Relaxed surfaces of LaSiPAsH (Pca21)

Miller indices refer to the conventional cell with roughly a = 6.2 Å, b = 10.6 Å, c = 6.0 Å. A slab's termination, or an adsorbate's site, needn't be the most stable one. Unless it was free, the lattice is the bulk crystal's, which may come from another functional.

A (110) slab (8 As, 8 H, 8 La, 8 P and 8 Si atoms), relaxed in r2SCAN:
40
Lattice="5.9469 0 0 0 12.4291 0 0 0 24.9326" pbc="T T F"
P 2.8 7.068 7.677
As 0.002 12.063 8.143
La 2.962 0.399 8.197
Si 0.803 6.854 8.48
As 5.873 4.83 8.585
H 4.177 2.34 8.694
H 1.759 2.302 8.767
La 2.917 4.338 9.23
Si 3.443 7.989 9.6
P 2.783 10.178 9.69
Si 0.512 10.455 9.695
P 5.697 8.307 9.752
La 5.917 1.885 10.447
As 2.903 0.996 11.105
H 1.479 3.794 11.17
H 4.422 3.79 11.206
As 2.909 6.592 11.377
Si 3.508 11.256 11.534
P 5.772 11.406 11.613
La 5.894 5.789 11.752
La 2.92 3.276 13.181
P 2.799 10.088 13.32
Si 0.535 10.238 13.398
As 5.882 2.473 13.555
H 1.449 5.275 13.727
H 4.452 5.271 13.763
As 5.876 8.069 13.828
La 2.943 7.18 14.486
P 2.724 0.758 15.181
Si 3.486 11.039 15.238
P 5.756 11.316 15.243
Si 0.469 1.076 15.333
La 5.89 4.727 15.702
H 1.204 6.725 16.239
H 4.732 6.763 16.166
As 2.899 4.235 16.348
Si 3.776 2.21 16.452
La 5.936 8.666 16.735
As 2.976 9.431 16.79
P 5.774 1.997 17.256

A (100) slab (8 As, 8 H, 8 La, 8 P and 8 Si atoms), relaxed in r2SCAN:
40
Lattice="5.9469 0 0 0 10.8132 0 0 0 27.9971" pbc="T T F"
As 5.931 2.027 7.758
P 2.781 4.528 8.054
La 2.956 1.486 8.27
Si 0.763 3.93 8.592
H 1.719 0.115 9.664
H 4.212 0.078 9.666
Si 3.435 4.464 10.185
P 5.694 4.568 10.44
As 5.901 8.592 10.817
La 5.917 1.321 10.965
As 2.918 2.402 11.076
La 2.94 9.417 11.065
P 2.781 6.349 11.263
Si 0.516 6.468 11.438
H 1.511 0.032 12.508
H 4.431 0.032 12.52
Si 3.488 6.389 13.402
P 5.753 6.305 13.566
As 5.894 2.304 13.918
La 2.945 1.435 14.029
La 5.918 9.378 13.968
As 2.921 8.509 14.079
P 2.78 4.508 14.431
Si 0.514 4.424 14.595
H 1.458 10.782 15.477
H 4.485 10.782 15.489
Si 3.49 4.345 16.559
P 5.754 4.464 16.734
La 5.914 1.396 16.932
As 5.892 8.411 16.921
La 2.944 9.492 17.032
As 2.927 2.221 17.18
P 2.721 6.245 17.557
Si 0.462 6.349 17.812
H 1.238 10.735 18.331
H 4.692 10.698 18.333
Si 3.736 6.884 19.405
La 5.93 9.327 19.727
P 5.754 6.285 19.943
As 2.958 8.787 20.239

A (010) slab (4 As, 4 H, 4 La, 4 P and 4 Si atoms), relaxed in r2SCAN:
20
Lattice="5.9469 0 0 0 6.1283 0 0 0 24.6134" pbc="T T F"
P 2.729 0.104 7.825
P 5.702 2.96 7.825
Si 1.242 1.532 8.558
Si 4.215 1.532 8.558
As 5.702 0.134 9.97
As 2.729 2.93 9.97
La 5.701 3.113 10.994
La 2.728 6.079 10.994
H 1.242 1.531 12.344
H 4.216 1.534 12.344
H 1.242 4.595 12.269
H 4.216 4.598 12.269
La 5.701 0.049 13.619
La 2.728 3.015 13.619
As 5.702 3.198 14.644
As 2.729 5.994 14.644
Si 1.242 4.597 16.056
Si 4.215 4.596 16.056
P 2.729 3.168 16.789
P 5.702 6.025 16.789
